Relaxed structures from a DFT study of MgCp2 adsorbed on β-Si3N4(0001) with 6.0 NH2 and 6.0 NH per nm²

They can include metastable forms and reference structures, such as a clean host or a free molecule. Learned potentials proposed many of the starting structures, and made any amorphous part.

A slab (C10H55MgN69Si45), relaxed in r2SCAN+rVV10 with the first 60 atoms held:
180
Lattice="13.1581 0 0 -6.5791 11.3953 0 0 0 30" pbc="T T F"
H 10.907 0.976 5
H 6.859 1.361 5
H 1.971 1.461 5
H 4.328 4.775 5
H 0.28 5.159 5
H 8.55 5.26 5
H -2.251 8.573 5
H 6.859 8.957 5
H 1.971 9.058 5
H 4.546 1.866 5.36
H -0.657 2.727 5.36
H 9.268 3.005 5.359
H -2.033 5.664 5.36
H 5.922 6.525 5.36
H 2.689 6.803 5.359
H 4.546 9.463 5.36
H -0.657 10.323 5.36
H -3.89 10.602 5.359
N 8.772 0 6.197
Si 10.487 0.212 6.197
Si 7.731 1.379 6.197
Si 1.52 2.207 6.197
N -0.203 2.392 6.197
N 4.609 2.426 6.197
N 8.752 2.779 6.197
N 2.193 3.798 6.197
Si 3.908 4.011 6.197
Si 1.152 5.177 6.197
Si 8.099 6.006 6.197
N -1.97 6.225 6.197
N 6.376 6.191 6.197
N 2.173 6.577 6.197
N -4.386 7.597 6.197
Si -2.672 7.809 6.197
Si 7.731 8.975 6.197
Si 1.52 9.804 6.197
N -0.203 9.989 6.197
N 4.609 10.023 6.197
N -4.406 10.375 6.197
N 4.386 0 7.649
N 10.985 1.02 7.649
N 1.97 1.372 7.649
N 6.782 1.406 7.649
Si 5.059 1.591 7.649
Si -1.152 2.42 7.649
Si 9.251 3.586 7.649
N -2.193 3.799 7.649
N 4.406 4.818 7.649
N 0.203 5.205 7.649
N 8.549 5.171 7.649
Si -1.52 5.389 7.649
Si 5.427 6.218 7.649
Si 2.672 7.384 7.649
N 4.386 7.597 7.649
N -2.173 8.617 7.649
N 1.97 8.969 7.649
N 6.782 9.003 7.649
Si 5.059 9.188 7.649
Si -1.152 10.017 7.649
Si -3.908 11.183 7.649
Si 10.493 0.197 9.098
Si 7.74 1.389 9.099
Si 1.506 2.206 9.108
N -0.218 2.388 9.096
N 4.613 2.411 9.101
N 8.758 2.792 9.091
N 2.192 3.796 9.133
Si 3.912 4 9.104
Si 1.16 5.189 9.1
Si 8.083 6.008 9.101
N -1.961 6.213 9.092
N 6.358 6.187 9.097
N 2.184 6.588 9.093
N -4.388 7.599 9.128
Si -2.666 7.797 9.101
Si 7.738 8.99 9.104
Si 1.505 9.804 9.101
N -0.22 9.989 9.095
N 4.619 10.008 9.095
N -4.401 10.397 9.102
N 2.193 11.394 9.125
N 10.989 0.998 10.549
Si -1.174 2.407 10.549
Si 9.246 3.609 10.547
N 1.944 1.382 10.581
N 6.798 1.413 10.553
Si 5.08 1.583 10.557
N -2.194 3.801 10.635
N 4.4 4.801 10.562
N 0.219 5.219 10.552
N 8.53 5.179 10.554
Si -1.501 5.385 10.55
Si 5.416 6.202 10.56
Si 2.673 7.399 10.552
N 4.391 7.596 10.648
N -2.172 8.599 10.554
N 1.953 8.969 10.552
N 6.799 9.021 10.561
Si 5.079 9.183 10.557
Si -1.165 10.001 10.555
Si -3.914 11.201 10.567
N -2.193 11.394 10.656
N -0.184 2.428 11.942
N 4.567 2.46 11.935
N 8.758 2.731 11.924
N -2.021 6.246 11.926
N 6.422 6.212 11.942
N 2.182 6.523 11.932
N -0.156 10.011 11.934
N 4.568 10.05 11.938
Si 10.472 0.223 12.011
Si 7.741 1.366 12.008
Si 1.501 2.236 12.03
Si 3.896 4.028 12.034
Si 1.142 5.174 12.019
Si 8.119 6.006 12.023
Si -2.679 7.817 12.018
Si 7.723 8.959 12.029
Si 1.539 9.799 12.016
N -4.405 10.33 11.958
N 2.189 3.8 12.197
N -4.386 7.599 12.182
N 2.19 11.387 12.163
H 9.509 2.693 12.612
H -0.531 3.11 12.615
H -2.42 5.615 12.619
H 2.926 6.492 12.627
H 6.081 6.884 12.628
H 4.152 9.42 12.623
H -3.648 10.267 12.641
H -0.506 10.672 12.623
H 4.536 1.879 12.764
H 1.44 0.403 13.38
N 10.88 1.134 13.41
N 6.773 1.341 13.429
N 4.338 4.909 13.446
N 0.137 5.119 13.409
N 8.688 5.177 13.426
N -2.224 8.703 13.421
N 6.724 8.892 13.434
N 2.1 8.976 13.425
H 11.845 1.339 13.613
N 1.78 1.356 13.551
H 8.386 4.227 13.579
H 5.312 5.131 13.588
H -0.518 5.87 13.571
H 1.782 8.03 13.579
H -1.245 8.894 13.571
H 6.041 9.623 13.569
H 2.776 1.196 13.742
H 6.275 2.182 13.679
H 10.361 0.913 14.246
H -1.788 11.302 14.25
H 7.187 0.927 14.252
H 3.891 4.605 14.3
H 0.586 4.815 14.26
H 8.673 5.714 14.281
H -2.677 8.423 14.279
H 7.213 8.68 14.293
H 2.066 9.518 14.278
H -1.182 3.202 14.765
C 4.242 0.29 15.096
H 4.981 2.388 15.29
C 4.328 1.593 15.622
Mg 1.355 1.809 15.634
C -0.711 2.89 15.684
H -3.601 9.951 15.675
C -3.298 10.976 15.837
H 11.647 0.828 16.029
H 0.429 4.716 16.304
C -0.898 1.654 16.358
C 0.142 3.69 16.491
C 3.424 1.699 16.701
C 2.776 0.429 16.842
H 3.362 2.52 17.402
C -0.19 1.712 17.582
H 2.129 0.138 17.657
C 0.448 2.96 17.664
H -0.135 0.922 18.316
H 1.08 3.298 18.472

A slab (C10H55MgN69Si45), relaxed in r2SCAN+rVV10 with the first 60 atoms held:
180
Lattice="13.1581 0 0 -6.5791 11.3953 0 0 0 30" pbc="T T F"
H 10.907 0.976 5
H 6.859 1.361 5
H 1.971 1.461 5
H 4.328 4.775 5
H 0.28 5.159 5
H 8.55 5.26 5
H -2.251 8.573 5
H 6.859 8.957 5
H 1.971 9.058 5
H 4.546 1.866 5.36
H -0.657 2.727 5.36
H 9.268 3.005 5.359
H -2.033 5.664 5.36
H 5.922 6.525 5.36
H 2.689 6.803 5.359
H 4.546 9.463 5.36
H -0.657 10.323 5.36
H -3.89 10.602 5.359
N 8.772 0 6.197
Si 10.487 0.212 6.197
Si 7.731 1.379 6.197
Si 1.52 2.207 6.197
N -0.203 2.392 6.197
N 4.609 2.426 6.197
N 8.752 2.779 6.197
N 2.193 3.798 6.197
Si 3.908 4.011 6.197
Si 1.152 5.177 6.197
Si 8.099 6.006 6.197
N -1.97 6.225 6.197
N 6.376 6.191 6.197
N 2.173 6.577 6.197
N -4.386 7.597 6.197
Si -2.672 7.809 6.197
Si 7.731 8.975 6.197
Si 1.52 9.804 6.197
N -0.203 9.989 6.197
N 4.609 10.023 6.197
N -4.406 10.375 6.197
N 4.386 0 7.649
N 10.985 1.02 7.649
N 1.97 1.372 7.649
N 6.782 1.406 7.649
Si 5.059 1.591 7.649
Si -1.152 2.42 7.649
Si 9.251 3.586 7.649
N -2.193 3.799 7.649
N 4.406 4.818 7.649
N 0.203 5.205 7.649
N 8.549 5.171 7.649
Si -1.52 5.389 7.649
Si 5.427 6.218 7.649
Si 2.672 7.384 7.649
N 4.386 7.597 7.649
N -2.173 8.617 7.649
N 1.97 8.969 7.649
N 6.782 9.003 7.649
Si 5.059 9.188 7.649
Si -1.152 10.017 7.649
Si -3.908 11.183 7.649
N 8.773 0.001 9.124
Si 10.494 0.2 9.101
Si 7.741 1.392 9.098
Si 1.505 2.209 9.101
N -0.218 2.396 9.093
N 4.619 2.415 9.096
N 8.761 2.795 9.095
N 2.195 3.799 9.133
Si 3.915 4 9.108
Si 1.158 5.187 9.104
Si 8.082 6.005 9.104
N -1.958 6.211 9.096
N 6.355 6.185 9.102
N 2.184 6.588 9.101
N 8.771 7.595 9.127
Si -2.666 7.795 9.101
Si 7.739 8.986 9.101
Si 1.506 9.807 9.099
N -0.219 9.987 9.091
N 4.618 10.009 9.095
N -4.401 10.389 9.092
N 6.799 1.421 10.548
Si 5.081 1.577 10.549
Si -1.17 10.001 10.547
N 10.994 1.005 10.552
N 1.95 1.379 10.553
Si -1.165 2.413 10.553
Si 9.245 3.606 10.557
N -2.195 3.803 10.648
N 4.41 4.791 10.581
N 0.222 5.209 10.562
N 8.525 5.176 10.561
Si -1.5 5.388 10.56
Si 5.414 6.204 10.567
Si 2.667 7.406 10.557
N -2.172 8.597 10.554
N 1.956 8.979 10.552
N 6.797 9.012 10.555
Si 5.079 9.184 10.555
Si -3.914 11.201 10.552
N -2.196 11.393 10.636
N 4.387 7.597 10.657
N -0.161 2.426 11.932
N 4.569 2.426 11.942
N 8.749 2.73 11.938
N -2.012 6.255 11.941
N 2.164 6.525 11.935
N -0.165 10.018 11.923
N 4.568 10.054 11.934
N -4.403 10.321 11.928
Si 10.482 0.232 12.016
Si 7.73 1.361 12.009
Si 1.528 2.201 12.021
Si 3.893 3.981 12.031
Si 1.142 5.158 12.034
Si 8.116 6.007 12.028
N 6.414 6.213 11.958
Si -2.683 7.826 12.023
Si 7.726 8.963 12.019
Si 1.526 9.821 12.006
N 8.781 0.003 12.16
N 2.195 3.795 12.199
N 8.77 7.596 12.182
H 4.153 1.784 12.616
H 9.503 2.684 12.622
H -0.506 3.087 12.627
H -2.422 5.623 12.628
H 6.091 6.901 12.64
H 4.169 9.421 12.623
H -3.655 10.29 12.62
H -0.508 10.688 12.611
H 2.689 6.781 12.763
N 10.913 1.13 13.425
N 6.737 1.257 13.407
N 2.077 1.359 13.412
H 5.513 4.84 13.382
N 0.156 5.097 13.444
N 8.674 5.175 13.434
N -2.249 8.735 13.425
N 6.731 8.907 13.423
N 2.032 8.997 13.427
H 1.755 0.416 13.573
H 11.891 1.327 13.581
H 6.078 1.991 13.612
H 8.384 4.218 13.57
N 4.518 4.661 13.552
H -0.522 5.83 13.588
H -1.275 8.948 13.578
H 6.077 9.659 13.58
H 4.158 5.604 13.744
H 1.56 8.143 13.676
H 7.185 0.912 14.243
H 10.459 0.831 14.277
H 2.116 1.899 14.263
H 0.644 4.861 14.298
H 8.617 5.705 14.293
H 4.226 7.988 14.27
H -2.706 8.453 14.281
H 7.199 8.644 14.278
H 2.179 9.563 14.251
H 4.415 1.17 14.76
C 4.148 7.316 15.111
H 1.963 6.863 15.218
Mg 4.325 4.063 15.634
C 2.968 6.716 15.59
C 4.455 1.734 15.679
H 6.261 7.129 15.775
C 5.222 6.855 15.893
H 6.641 2.111 15.99
H 2.314 1.771 16.329
C 5.622 2.209 16.334
C 3.344 2.051 16.504
C 3.3 5.881 16.678
C 4.716 5.982 16.875
H 2.602 5.399 17.349
C 5.227 2.786 17.565
C 3.83 2.69 17.669
H 5.266 5.575 17.712
H 5.888 3.239 18.288
H 3.227 3.058 18.486

A slab (C10H55MgN69Si45), relaxed in r2SCAN+rVV10 with the first 60 atoms held:
180
Lattice="13.1581 0 0 -6.5791 11.3953 0 0 0 30" pbc="T T F"
H 10.907 0.976 5
H 6.859 1.361 5
H 1.971 1.461 5
H 4.328 4.775 5
H 0.28 5.159 5
H 8.55 5.26 5
H -2.251 8.573 5
H 6.859 8.957 5
H 1.971 9.058 5
H 4.546 1.866 5.36
H -0.657 2.727 5.36
H 9.268 3.005 5.359
H -2.033 5.664 5.36
H 5.922 6.525 5.36
H 2.689 6.803 5.359
H 4.546 9.463 5.36
H -0.657 10.323 5.36
H -3.89 10.602 5.359
N 8.772 0 6.197
Si 10.487 0.212 6.197
Si 7.731 1.379 6.197
Si 1.52 2.207 6.197
N -0.203 2.392 6.197
N 4.609 2.426 6.197
N 8.752 2.779 6.197
N 2.193 3.798 6.197
Si 3.908 4.011 6.197
Si 1.152 5.177 6.197
Si 8.099 6.006 6.197
N -1.97 6.225 6.197
N 6.376 6.191 6.197
N 2.173 6.577 6.197
N -4.386 7.597 6.197
Si -2.672 7.809 6.197
Si 7.731 8.975 6.197
Si 1.52 9.804 6.197
N -0.203 9.989 6.197
N 4.609 10.023 6.197
N -4.406 10.375 6.197
N 4.386 0 7.649
N 10.985 1.02 7.649
N 1.97 1.372 7.649
N 6.782 1.406 7.649
Si 5.059 1.591 7.649
Si -1.152 2.42 7.649
Si 9.251 3.586 7.649
N -2.193 3.799 7.649
N 4.406 4.818 7.649
N 0.203 5.205 7.649
N 8.549 5.171 7.649
Si -1.52 5.389 7.649
Si 5.427 6.218 7.649
Si 2.672 7.384 7.649
N 4.386 7.597 7.649
N -2.173 8.617 7.649
N 1.97 8.969 7.649
N 6.782 9.003 7.649
Si 5.059 9.188 7.649
Si -1.152 10.017 7.649
Si -3.908 11.183 7.649
Si 10.493 0.196 9.098
Si 7.74 1.388 9.099
Si 1.507 2.206 9.108
N -0.218 2.388 9.096
N 4.613 2.411 9.101
N 8.758 2.792 9.091
N 2.192 3.795 9.133
Si 3.912 4 9.104
Si 1.16 5.188 9.101
Si 8.083 6.008 9.102
N -1.96 6.212 9.092
N 6.358 6.186 9.097
N 2.184 6.587 9.093
N -4.387 7.599 9.127
Si -2.666 7.796 9.101
Si 7.738 8.989 9.104
Si 1.506 9.803 9.101
N -0.22 9.988 9.095
N 4.619 10.007 9.095
N -4.4 10.395 9.101
N 2.194 11.393 9.124
N 10.99 0.997 10.548
Si 9.248 3.608 10.547
N 1.946 1.38 10.58
N 6.799 1.412 10.552
Si 5.081 1.583 10.557
Si -1.173 2.405 10.55
N -2.192 3.799 10.636
N 4.399 4.8 10.562
N 0.22 5.216 10.555
N 8.532 5.178 10.553
Si -1.5 5.383 10.551
Si 5.415 6.201 10.561
Si 2.672 7.398 10.554
N 4.39 7.595 10.649
N -2.171 8.597 10.555
N 1.952 8.968 10.552
N 6.799 9.019 10.561
Si 5.079 9.182 10.558
Si -1.165 10 10.555
Si -3.912 11.2 10.566
N -2.192 11.393 10.656
N -0.18 2.423 11.943
N 4.57 2.46 11.934
N 8.759 2.73 11.922
N -2.018 6.244 11.928
N 6.423 6.21 11.941
N 2.179 6.522 11.934
N -0.156 10.009 11.934
N 4.569 10.05 11.939
Si 10.471 0.222 12.009
Si 7.743 1.365 12.006
Si 1.505 2.232 12.031
Si 3.897 4.027 12.034
Si 1.141 5.17 12.024
Si 8.12 6.004 12.023
Si -2.678 7.814 12.018
Si 7.725 8.956 12.027
Si 1.539 9.797 12.016
N -4.402 10.326 11.955
N 2.19 3.797 12.198
N -4.384 7.596 12.182
N 2.191 11.386 12.16
H 9.511 2.691 12.61
H -0.529 3.102 12.618
H -2.419 5.612 12.62
H 2.923 6.494 12.63
H 6.081 6.881 12.629
H 4.152 9.419 12.623
H -3.643 10.258 12.636
H -0.505 10.671 12.623
H 4.55 1.882 12.766
H 1.462 0.389 13.363
N 10.877 1.136 13.405
N 6.777 1.343 13.428
N 4.339 4.907 13.447
N 0.14 5.109 13.419
N 8.689 5.175 13.425
N -2.223 8.7 13.421
N 6.726 8.891 13.434
N 2.101 8.976 13.426
N 1.796 1.342 13.543
H 11.844 1.333 13.611
H 8.388 4.224 13.579
H 5.313 5.129 13.59
H -0.516 5.857 13.583
H 1.78 8.031 13.582
H -1.244 8.892 13.571
H 6.043 9.622 13.568
H 2.796 1.188 13.719
H 6.288 2.187 13.683
H 7.186 0.92 14.249
H 10.354 0.923 14.241
H -1.784 11.301 14.217
H 3.891 4.603 14.3
H 0.59 4.803 14.269
H 8.673 5.712 14.281
H -2.675 8.416 14.278
H 7.214 8.678 14.293
H 2.069 9.52 14.277
H -1.14 3.134 14.784
C 4.263 0.278 15.079
H 4.984 2.384 15.267
C 4.349 1.579 15.611
Mg 1.396 1.738 15.643
C -0.682 2.791 15.699
H -3.548 9.924 15.678
C -3.253 10.951 15.837
H 11.704 0.702 15.947
C -0.863 1.525 16.32
H 0.425 4.603 16.402
C 0.145 3.569 16.551
C 3.47 1.67 16.712
C 2.839 0.393 16.86
H 3.411 2.49 17.415
C -0.176 1.545 17.557
H 2.213 0.092 17.687
C 0.442 2.797 17.7
H -0.123 0.726 18.259
H 1.057 3.112 18.53

A slab (C10H55MgN69Si45), relaxed in r2SCAN+rVV10 with the first 60 atoms held:
180
Lattice="13.1581 0 0 -6.5791 11.3953 0 0 0 30" pbc="T T F"
H 10.907 0.976 5
H 6.859 1.361 5
H 1.971 1.461 5
H 4.328 4.775 5
H 0.28 5.159 5
H 8.55 5.26 5
H -2.251 8.573 5
H 6.859 8.957 5
H 1.971 9.058 5
H 4.546 1.866 5.36
H -0.657 2.727 5.36
H 9.268 3.005 5.359
H -2.033 5.664 5.36
H 5.922 6.525 5.36
H 2.689 6.803 5.359
H 4.546 9.463 5.36
H -0.657 10.323 5.36
H -3.89 10.602 5.359
N 8.772 0 6.197
Si 10.487 0.212 6.197
Si 7.731 1.379 6.197
Si 1.52 2.207 6.197
N -0.203 2.392 6.197
N 4.609 2.426 6.197
N 8.752 2.779 6.197
N 2.193 3.798 6.197
Si 3.908 4.011 6.197
Si 1.152 5.177 6.197
Si 8.099 6.006 6.197
N -1.97 6.225 6.197
N 6.376 6.191 6.197
N 2.173 6.577 6.197
N -4.386 7.597 6.197
Si -2.672 7.809 6.197
Si 7.731 8.975 6.197
Si 1.52 9.804 6.197
N -0.203 9.989 6.197
N 4.609 10.023 6.197
N -4.406 10.375 6.197
N 4.386 0 7.649
N 10.985 1.02 7.649
N 1.97 1.372 7.649
N 6.782 1.406 7.649
Si 5.059 1.591 7.649
Si -1.152 2.42 7.649
Si 9.251 3.586 7.649
N -2.193 3.799 7.649
N 4.406 4.818 7.649
N 0.203 5.205 7.649
N 8.549 5.171 7.649
Si -1.52 5.389 7.649
Si 5.427 6.218 7.649
Si 2.672 7.384 7.649
N 4.386 7.597 7.649
N -2.173 8.617 7.649
N 1.97 8.969 7.649
N 6.782 9.003 7.649
Si 5.059 9.188 7.649
Si -1.152 10.017 7.649
Si -3.908 11.183 7.649
N 8.771 0 9.131
Si 10.492 0.2 9.102
Si 7.737 1.39 9.103
Si 1.505 2.208 9.102
N -0.219 2.392 9.095
N 4.617 2.413 9.095
N 8.76 2.792 9.095
N 2.193 3.798 9.131
Si 3.914 3.998 9.1
Si 1.159 5.189 9.102
Si 8.085 6.006 9.102
N -1.962 6.212 9.095
N 6.36 6.191 9.095
N 2.181 6.591 9.095
N -4.386 7.597 9.131
Si -2.665 7.798 9.102
Si 7.738 8.987 9.102
Si 1.506 9.805 9.103
N -0.219 9.989 9.095
N 4.617 10.01 9.095
N -4.399 10.389 9.095
N 4.386 0.001 10.65
N 10.989 1.003 10.556
N 1.951 1.376 10.556
N 6.794 1.422 10.558
Si 5.075 1.588 10.557
Si -1.165 2.408 10.556
Si 9.247 3.6 10.557
N -2.193 3.799 10.649
N 4.411 4.802 10.553
N 0.214 5.217 10.555
N 8.532 5.174 10.556
Si -1.505 5.386 10.556
Si 5.417 6.207 10.557
Si 2.665 7.401 10.558
N -2.169 8.602 10.556
N 1.952 8.974 10.557
N 6.795 9.016 10.557
Si 5.075 9.185 10.558
Si -1.163 10.006 10.557
Si -3.912 11.199 10.556
N 4.386 7.597 10.655
N -0.161 2.416 11.939
N 4.558 2.454 11.938
N 8.756 2.723 11.94
N 6.426 6.218 11.94
N -2.013 6.254 11.938
N 2.17 6.521 11.937
N -0.158 10.016 11.939
N 4.566 10.051 11.941
N -4.406 10.325 11.941
Si 10.476 0.228 12.02
Si 7.722 1.362 12.023
Si 1.533 2.207 12.019
Si 3.889 4.025 12.011
Si 1.14 5.161 12.019
Si 8.123 6.008 12.018
Si -2.679 7.826 12.02
Si 7.725 8.961 12.018
Si 1.537 9.806 12.023
N 8.772 0 12.182
N 2.187 3.797 12.181
N -4.385 7.599 12.183
H 4.141 1.822 12.621
H 9.521 2.663 12.612
H -0.503 3.092 12.621
H -2.427 5.623 12.623
H 2.927 6.47 12.618
H 6.096 6.91 12.612
H 4.135 9.419 12.616
H -3.646 10.276 12.62
H -0.497 10.69 12.625
N 10.911 1.131 13.429
N 6.72 1.296 13.429
N 2.097 1.38 13.43
N 4.324 4.943 13.409
N 0.142 5.087 13.429
N 8.698 5.178 13.419
N -2.243 8.728 13.428
N 6.723 8.883 13.427
N 2.109 8.974 13.419
H 8.439 4.209 13.539
H 5.304 5.161 13.523
H 1.789 0.427 13.562
H 11.89 1.334 13.57
H 6.045 2.036 13.554
H -0.518 5.835 13.584
H 1.816 8.02 13.571
H -1.264 8.934 13.569
H 6.058 9.63 13.574
H 10.471 0.814 14.282
H 7.206 1.093 14.291
H 2.014 1.915 14.283
H 3.921 4.601 14.271
H 0.624 4.829 14.278
H 8.639 5.695 14.284
H -2.681 8.411 14.282
H 7.221 8.658 14.278
H 2.135 9.497 14.282
H 4.599 7.647 14.61
H 6.705 4.175 15.058
H 2.436 6.421 15.619
C 4.333 7.59 15.656
H 4.535 2.985 16.1
C 6.419 4.179 16.1
C 3.193 6.939 16.193
C 5.269 3.558 16.65
C 5.052 8.165 16.734
H 5.961 8.744 16.653
Mg 5.076 5.86 17.01
H 8.068 5.329 17.07
C 7.136 4.789 17.16
C 3.206 7.114 17.602
C 4.357 7.87 17.938
C 5.276 3.782 18.05
H 2.466 6.745 18.297
C 6.43 4.543 18.366
H 4.54 3.422 18.754
H 4.646 8.175 18.933
H 6.723 4.865 19.354
